Relaxed structures from a DFT study of an adlayer of atomic Si on Ru/Si-terminated CsCl-type RuSi(110)

They can include metastable forms and reference structures, such as a clean host or a free molecule. Learned potentials proposed many of the starting structures, and made any amorphous part.

A slab (Ru32Si48), relaxed in rev-vdW-DF2 with the first 32 atoms held:
80
Lattice="10.1525 0 0 -3.3842 9.5719 0 0 0 22.5" pbc="T T F"
Ru 0.846 1.196 6
Si 3.384 1.196 6
Ru 5.922 1.196 6
Si 8.46 1.196 6
Si 0 3.59 6
Ru 2.538 3.59 6
Si 5.076 3.59 6
Ru 7.614 3.59 6
Ru -0.846 5.982 6
Si 1.692 5.982 6
Ru 4.23 5.982 6
Si 6.768 5.982 6
Si -1.692 8.375 6
Ru 0.846 8.375 6
Si 3.384 8.375 6
Ru 5.922 8.375 6
Si 0 0 8.072
Ru 2.538 0 8.072
Si 5.076 0 8.072
Ru 7.614 0 8.072
Ru -0.846 2.393 8.072
Si 1.692 2.393 8.072
Ru 4.23 2.393 8.072
Si 6.768 2.393 8.072
Si -1.692 4.786 8.072
Ru 0.846 4.786 8.072
Si 3.384 4.786 8.072
Ru 5.922 4.786 8.072
Ru -2.538 7.179 8.072
Si 0 7.179 8.072
Ru 2.538 7.179 8.072
Si 5.076 7.179 8.072
Ru 5.93 1.19 10.142
Si 5.05 3.579 10.119
Ru 7.609 3.597 10.142
Si 1.712 5.987 10.136
Ru 4.242 5.982 10.081
Ru 0.843 8.368 10.125
Si 3.402 8.387 10.12
Ru 0.843 1.203 10.177
Si 3.389 1.171 10.151
Si 8.455 1.215 10.158
Si -0.005 3.614 10.177
Ru 2.531 3.586 10.154
Ru -0.858 5.978 10.183
Si 6.76 5.969 10.163
Si -1.685 8.358 10.158
Ru 5.932 8.391 10.195
Si 0.025 0.02 12.122
Si 1.668 2.409 12.115
Ru 5.774 4.71 12.144
Ru 2.671 7.25 12.099
Ru 4.196 2.307 12.228
Si 6.771 2.408 12.15
Si 3.363 4.798 12.228
Si 8.403 4.783 12.187
Si 5.121 7.12 12.153
Si 0.046 7.193 12.154
Si 1.697 9.551 12.206
Ru 7.576 0.096 12.343
Ru -0.882 2.501 12.304
Ru 0.94 4.907 12.283
Ru -0.809 9.46 12.279
Ru 7.562 7.075 12.37
Si 2.75 1.642 14.132
Si 9.104 0.734 14.167
Si 3.951 7.869 14.199
Si 5.643 2.799 14.331
Si 0.662 2.889 14.322
Si -2.382 8.952 14.259
Si 8.046 3.353 14.406
Si 0.508 6.333 14.448
Si 0.533 8.735 14.373
Si 6.124 0.324 14.516
Si 4.721 4.962 14.467
Si -1.867 5.774 14.516
Si 2.204 4.732 14.559
Si 6.226 7.034 14.592
Si 2.497 0.154 16.041
Si 9.305 2.174 16.101

A slab (Ru32Si48), relaxed in rev-vdW-DF2 with the first 32 atoms held:
80
Lattice="10.1525 0 0 -3.3842 9.5719 0 0 0 22.5" pbc="T T F"
Ru 0.846 1.196 6
Si 3.384 1.196 6
Ru 5.922 1.196 6
Si 8.46 1.196 6
Si 0 3.59 6
Ru 2.538 3.59 6
Si 5.076 3.59 6
Ru 7.614 3.59 6
Ru -0.846 5.982 6
Si 1.692 5.982 6
Ru 4.23 5.982 6
Si 6.768 5.982 6
Si -1.692 8.375 6
Ru 0.846 8.375 6
Si 3.384 8.375 6
Ru 5.922 8.375 6
Si 0 0 8.072
Ru 2.538 0 8.072
Si 5.076 0 8.072
Ru 7.614 0 8.072
Ru -0.846 2.393 8.072
Si 1.692 2.393 8.072
Ru 4.23 2.393 8.072
Si 6.768 2.393 8.072
Si -1.692 4.786 8.072
Ru 0.846 4.786 8.072
Si 3.384 4.786 8.072
Ru 5.922 4.786 8.072
Ru -2.538 7.179 8.072
Si 0 7.179 8.072
Ru 2.538 7.179 8.072
Si 5.076 7.179 8.072
Ru 0.846 1.211 10.103
Si 3.39 1.211 10.126
Si -0.002 3.598 10.109
Ru -0.854 5.985 10.112
Si 1.683 5.998 10.135
Si -1.703 8.375 10.126
Ru 0.847 8.373 10.104
Ru 5.928 1.19 10.152
Si 8.451 1.191 10.152
Ru 2.588 3.58 10.155
Si 5.088 3.589 10.163
Ru 7.59 3.61 10.164
Ru 4.253 5.973 10.203
Si 6.769 5.977 10.217
Si 3.371 8.369 10.151
Ru 5.915 8.363 10.186
Ru 2.527 0.019 12.118
Si 10.12 0.052 12.121
Ru -0.827 2.386 12.149
Ru 0.835 4.761 12.143
Si 1.635 9.522 12.144
Si 1.668 2.412 12.155
Si 6.782 2.393 12.165
Si -1.635 4.833 12.192
Si 3.406 4.79 12.164
Si -0.015 7.197 12.203
Ru 2.438 7.177 12.234
Si 5.005 7.186 12.236
Ru 4.308 2.357 12.302
Ru -2.463 7.174 12.253
Ru 4.194 9.549 12.278
Ru 6.003 4.757 12.392
Si 2.281 5.525 14.217
Si 5.582 1.241 14.258
Si 8.021 1.419 14.336
Si 2.75 1.742 14.346
Si 4.002 3.809 14.329
Si 7.584 3.771 14.315
Si 6.329 6.566 14.259
Si 0.274 2.04 14.381
Si -0.099 4.474 14.405
Si 1.849 8.39 14.421
Si -2.879 8.939 14.371
Si -0.452 8.896 14.438
Si 4.745 8.396 14.494
Si -1.403 6.599 14.569
Si 5.813 4.686 15.593
Si 3.147 7.21 15.948

A slab (Ru32Si48), relaxed in rev-vdW-DF2 with the first 32 atoms held:
80
Lattice="10.1525 0 0 -3.3842 9.5719 0 0 0 22.5" pbc="T T F"
Ru 0.846 1.196 6
Si 3.384 1.196 6
Ru 5.922 1.196 6
Si 8.46 1.196 6
Si 0 3.59 6
Ru 2.538 3.59 6
Si 5.076 3.59 6
Ru 7.614 3.59 6
Ru -0.846 5.982 6
Si 1.692 5.982 6
Ru 4.23 5.982 6
Si 6.768 5.982 6
Si -1.692 8.375 6
Ru 0.846 8.375 6
Si 3.384 8.375 6
Ru 5.922 8.375 6
Si 0 0 8.072
Ru 2.538 0 8.072
Si 5.076 0 8.072
Ru 7.614 0 8.072
Ru -0.846 2.393 8.072
Si 1.692 2.393 8.072
Ru 4.23 2.393 8.072
Si 6.768 2.393 8.072
Si -1.692 4.786 8.072
Ru 0.846 4.786 8.072
Si 3.384 4.786 8.072
Ru 5.922 4.786 8.072
Ru -2.538 7.179 8.072
Si 0 7.179 8.072
Ru 2.538 7.179 8.072
Si 5.076 7.179 8.072
Si 8.439 1.205 10.148
Ru 7.613 3.585 10.134
Ru 4.23 5.982 10.072
Si 6.755 5.995 10.125
Si -1.677 8.358 10.147
Ru 0.842 8.373 10.133
Si 3.4 8.366 10.125
Ru 5.933 8.39 10.142
Ru 0.853 1.207 10.166
Si 3.387 1.185 10.159
Ru 5.901 1.211 10.165
Si -0.013 3.588 10.16
Ru 2.535 3.584 10.216
Si 5.059 3.592 10.155
Ru -0.825 5.967 10.163
Si 1.699 5.966 10.153
Si 0.005 0.006 12.089
Si 1.671 2.365 12.127
Ru 5.89 4.862 12.103
Ru 2.617 7.172 12.1
Ru 7.602 0.008 12.233
Si 6.748 2.439 12.206
Si 3.39 4.795 12.227
Si 8.443 4.765 12.158
Ru -2.521 7.171 12.232
Si 0.051 7.176 12.204
Si 1.679 9.548 12.159
Ru 9.242 2.427 12.289
Si 5.087 7.195 12.266
Ru -0.791 9.526 12.288
Ru 4.291 2.388 12.413
Ru 0.819 4.84 12.411
Si 9.079 0.621 14.165
Si 2.626 1.592 14.238
Si 0.623 3.005 14.239
Si -2.439 8.767 14.165
Si 7.976 3.258 14.366
Si 5.416 5.574 14.444
Si 7.75 5.719 14.352
Si 3.443 6.965 14.439
Si 0.415 8.606 14.362
Si 2.809 9.217 14.353
Si 5.836 2.053 14.547
Si -0.012 6.187 14.543
Si 4.053 3.594 14.665
Si 2.034 5.014 14.666
Si 9.347 2.21 16.034
Si -1.027 9.551 16.032

A slab (Ru32Si48), relaxed in rev-vdW-DF2 with the first 32 atoms held:
80
Lattice="10.1525 0 0 -3.3842 9.5719 0 0 0 22.5" pbc="T T F"
Ru 0.846 1.196 6
Si 3.384 1.196 6
Ru 5.922 1.196 6
Si 8.46 1.196 6
Si 0 3.59 6
Ru 2.538 3.59 6
Si 5.076 3.59 6
Ru 7.614 3.59 6
Ru -0.846 5.982 6
Si 1.692 5.982 6
Ru 4.23 5.982 6
Si 6.768 5.982 6
Si -1.692 8.375 6
Ru 0.846 8.375 6
Si 3.384 8.375 6
Ru 5.922 8.375 6
Si 0 0 8.072
Ru 2.538 0 8.072
Si 5.076 0 8.072
Ru 7.614 0 8.072
Ru -0.846 2.393 8.072
Si 1.692 2.393 8.072
Ru 4.23 2.393 8.072
Si 6.768 2.393 8.072
Si -1.692 4.786 8.072
Ru 0.846 4.786 8.072
Si 3.384 4.786 8.072
Ru 5.922 4.786 8.072
Ru -2.538 7.179 8.072
Si 0 7.179 8.072
Ru 2.538 7.179 8.072
Si 5.076 7.179 8.072
Si 8.447 1.187 10.144
Si -0.016 3.572 10.133
Ru 2.53 3.589 10.103
Si 5.091 3.622 10.12
Ru 7.618 3.572 10.135
Si 1.677 5.949 10.12
Ru -0.849 6 10.136
Ru 4.238 5.983 10.103
Si 6.785 6 10.133
Si -1.679 8.384 10.144
Ru 0.852 1.189 10.199
Si 3.403 1.217 10.194
Ru 5.934 1.167 10.174
Ru 0.835 8.405 10.174
Si 3.366 8.355 10.194
Ru 5.917 8.383 10.199
Si 0 0 12.128
Si 1.75 2.41 12.149
Si 6.763 2.359 12.136
Si 0.005 7.214 12.135
Si 5.019 7.162 12.148
Si 5.076 0.002 12.243
Ru 4.3 2.583 12.163
Ru 0.759 4.642 12.16
Si -1.692 4.785 12.183
Si 3.384 4.786 12.184
Ru 6.009 4.928 12.159
Ru 2.467 6.987 12.163
Ru 9.157 2.334 12.311
Ru -2.39 7.237 12.312
Ru 2.644 0.129 12.435
Ru 4.124 9.442 12.433
Si 9.159 0.763 14.217
Si 0.5 3.205 14.206
Si 6.265 6.364 14.206
Si -2.393 8.807 14.218
Si 5.897 2.932 14.338
Si 0.87 6.637 14.336
Si 8.263 3.569 14.401
Si -1.497 6.003 14.401
Si 3.693 3.571 14.478
Si 3.075 5.998 14.478
Si 6.18 0.552 14.579
Si 2.258 1.629 14.557
Si 4.508 7.943 14.554
Si 0.588 9.018 14.581
Si 7.916 0.118 16.218
Si -1.149 9.451 16.217

A slab (Ru32Si48), relaxed in rev-vdW-DF2 with the first 32 atoms held:
80
Lattice="10.1525 0 0 -3.3842 9.5719 0 0 0 22.5" pbc="T T F"
Ru 0.846 1.196 6
Si 3.384 1.196 6
Ru 5.922 1.196 6
Si 8.46 1.196 6
Si 0 3.59 6
Ru 2.538 3.59 6
Si 5.076 3.59 6
Ru 7.614 3.59 6
Ru -0.846 5.982 6
Si 1.692 5.982 6
Ru 4.23 5.982 6
Si 6.768 5.982 6
Si -1.692 8.375 6
Ru 0.846 8.375 6
Si 3.384 8.375 6
Ru 5.922 8.375 6
Si 0 0 8.072
Ru 2.538 0 8.072
Si 5.076 0 8.072
Ru 7.614 0 8.072
Ru -0.846 2.393 8.072
Si 1.692 2.393 8.072
Ru 4.23 2.393 8.072
Si 6.768 2.393 8.072
Si -1.692 4.786 8.072
Ru 0.846 4.786 8.072
Si 3.384 4.786 8.072
Ru 5.922 4.786 8.072
Ru -2.538 7.179 8.072
Si 0 7.179 8.072
Ru 2.538 7.179 8.072
Si 5.076 7.179 8.072
Ru 5.923 1.195 10.147
Ru 2.537 3.577 10.141
Si 1.658 5.948 10.095
Ru -0.87 5.959 10.137
Ru 4.238 5.997 10.082
Ru 0.818 8.387 10.097
Si 3.371 8.369 10.117
Ru 0.838 1.208 10.192
Si 3.396 1.208 10.18
Si 8.461 1.173 10.206
Ru 7.65 3.543 10.193
Si 0.002 3.564 10.188
Si 5.072 3.598 10.165
Si 6.774 5.989 10.157
Si -1.681 8.366 10.174
Ru 5.924 8.4 10.188
Ru 2.497 7.159 12.039
Si 3.34 4.85 12.11
Ru 5.914 4.886 12.138
Si -0.012 7.178 12.115
Ru 2.61 0.005 12.225
Si 5.042 0.038 12.17
Si 1.734 2.375 12.24
Si 6.787 2.405 12.186
Ru 0.841 4.778 12.206
Si 8.454 4.755 12.219
Si 5.117 7.177 12.193
Si -3.29 9.524 12.194
Ru 4.301 2.517 12.251
Ru -2.496 7.167 12.274
Ru 4.091 9.503 12.324
Ru 9.306 2.301 12.443
Si 3.592 7.46 14.142
Si 8.865 0.454 14.255
Si 0.54 8.759 14.333
Si 5.732 2.426 14.431
Si 8.027 3.317 14.436
Si 4.038 3.993 14.384
Si 0.428 6.28 14.423
Si 6.155 0.071 14.529
Si 1.692 4.331 14.506
Si -1.913 5.795 14.522
Si 5.361 5.944 14.491
Si 7.166 8.297 14.505
Si 1.999 0.436 14.615
Si 0.489 2.327 14.725
Si 8.83 1.892 16.24
Si 6.8 6.634 16.224

A slab (Ru32Si49), relaxed in rev-vdW-DF2 with the first 32 atoms held:
81
Lattice="10.1525 0 0 -3.3842 9.5719 0 0 0 22.5" pbc="T T F"
Ru 0.846 1.196 6
Si 3.384 1.196 6
Ru 5.922 1.196 6
Si 8.46 1.196 6
Si 0 3.59 6
Ru 2.538 3.59 6
Si 5.076 3.59 6
Ru 7.614 3.59 6
Ru -0.846 5.982 6
Si 1.692 5.982 6
Ru 4.23 5.982 6
Si 6.768 5.982 6
Si -1.692 8.375 6
Ru 0.846 8.375 6
Si 3.384 8.375 6
Ru 5.922 8.375 6
Si 0 0 8.072
Ru 2.538 0 8.072
Si 5.076 0 8.072
Ru 7.614 0 8.072
Ru -0.846 2.393 8.072
Si 1.692 2.393 8.072
Ru 4.23 2.393 8.072
Si 6.768 2.393 8.072
Si -1.692 4.786 8.072
Ru 0.846 4.786 8.072
Si 3.384 4.786 8.072
Ru 5.922 4.786 8.072
Ru -2.538 7.179 8.072
Si 0 7.179 8.072
Ru 2.538 7.179 8.072
Si 5.076 7.179 8.072
Ru 0.847 1.166 10.096
Si 8.507 1.255 10.093
Ru 2.503 3.63 10.118
Si 5.046 3.564 10.149
Ru 7.61 3.598 10.133
Ru 4.219 5.982 10.121
Ru 5.947 8.339 10.089
Si 3.409 8.407 10.075
Si 3.305 1.163 10.218
Ru 5.888 1.195 10.159
Si 0.066 3.581 10.171
Ru -0.771 5.943 10.21
Si 1.712 5.999 10.199
Si 6.753 5.952 10.153
Si -1.682 8.348 10.182
Ru 0.817 8.385 10.151
Si 0.03 0.019 12.09
Ru 7.769 0.111 12.1
Si 6.755 2.346 12.149
Si 5.141 7.162 12.111
Ru 2.657 7.397 12.146
Ru 4.06 2.339 12.188
Ru -0.745 2.519 12.207
Si 3.362 4.701 12.156
Ru 5.798 4.674 12.199
Si 8.427 4.757 12.157
Ru 7.56 7.053 12.202
Si 5.039 0.03 12.302
Si 0.036 7.241 12.27
Ru -0.949 9.485 12.331
Ru 1.008 4.988 12.588
Si 1.662 2.251 13.044
Si 3.971 8.246 14.101
Si 8.913 0.941 14.152
Si 2.616 6.114 14.225
Si 6.409 3.311 14.333
Si -1.855 5.962 14.332
Si 8.762 3.504 14.394
Si 4.815 5.067 14.507
Si 6.261 7.199 14.455
Si -2.579 9.27 14.503
Si 5.441 0.982 14.584
Si 3.875 2.771 14.605
Si 0.061 9.056 14.63
Si 0.411 6.555 14.935
Si 0.702 4.173 15.129
Si 1.849 2.156 15.556
Si 7.308 0.226 15.931
Si -1.392 9.554 16.555

A slab (Ru32Si49), relaxed in rev-vdW-DF2 with the first 32 atoms held:
81
Lattice="10.1525 0 0 -3.3842 9.5719 0 0 0 22.5" pbc="T T F"
Ru 0.846 1.196 6
Si 3.384 1.196 6
Ru 5.922 1.196 6
Si 8.46 1.196 6
Si 0 3.59 6
Ru 2.538 3.59 6
Si 5.076 3.59 6
Ru 7.614 3.59 6
Ru -0.846 5.982 6
Si 1.692 5.982 6
Ru 4.23 5.982 6
Si 6.768 5.982 6
Si -1.692 8.375 6
Ru 0.846 8.375 6
Si 3.384 8.375 6
Ru 5.922 8.375 6
Si 0 0 8.072
Ru 2.538 0 8.072
Si 5.076 0 8.072
Ru 7.614 0 8.072
Ru -0.846 2.393 8.072
Si 1.692 2.393 8.072
Ru 4.23 2.393 8.072
Si 6.768 2.393 8.072
Si -1.692 4.786 8.072
Ru 0.846 4.786 8.072
Si 3.384 4.786 8.072
Ru 5.922 4.786 8.072
Ru -2.538 7.179 8.072
Si 0 7.179 8.072
Ru 2.538 7.179 8.072
Si 5.076 7.179 8.072
Ru 5.917 1.202 10.098
Ru 2.545 3.575 10.147
Si 5.067 3.588 10.105
Ru 7.64 3.593 10.112
Si 1.695 5.978 10.13
Ru 4.261 5.988 10.14
Ru 0.846 8.367 10.122
Si 3.377 8.385 10.128
Ru 0.844 1.19 10.2
Si 3.38 1.196 10.164
Si 8.455 1.218 10.156
Si -0.005 3.592 10.166
Ru -0.856 5.994 10.171
Si 6.778 5.996 10.165
Si -1.694 8.383 10.174
Ru 5.937 8.374 10.179
Si 6.794 2.397 12.102
Si 3.375 4.815 12.145
Si 1.685 9.541 12.131
Ru 7.544 0.028 12.179
Si 10.057 0.054 12.203
Si 1.592 2.429 12.221
Ru 4.285 2.36 12.187
Ru 5.961 4.704 12.184
Ru 0.882 4.78 12.196
Si 8.456 4.768 12.207
Ru 2.542 7.148 12.166
Si 0.01 7.186 12.184
Si 5.031 7.249 12.178
Ru 9.253 2.428 12.29
Ru -2.483 7.157 12.345
Ru -0.756 9.518 12.299
Si 2.878 1.777 14.148
Si 6.061 6.22 14.13
Si 5.921 0.993 14.223
Si -2.295 9.011 14.22
Si 1.239 6.435 14.337
Si 6.291 3.468 14.38
Si 3.995 4.083 14.351
Si -1.191 6.095 14.375
Si 3.762 6.928 14.373
Si 0.703 8.859 14.385
Si 9.653 1.243 14.51
Si 8.684 3.693 14.524
Si 1.45 3.805 14.467
Si 4.423 9.28 14.639
Si 7.45 7.229 15.824
Si 2.58 0.243 15.989
Si 0.021 2.913 16.197
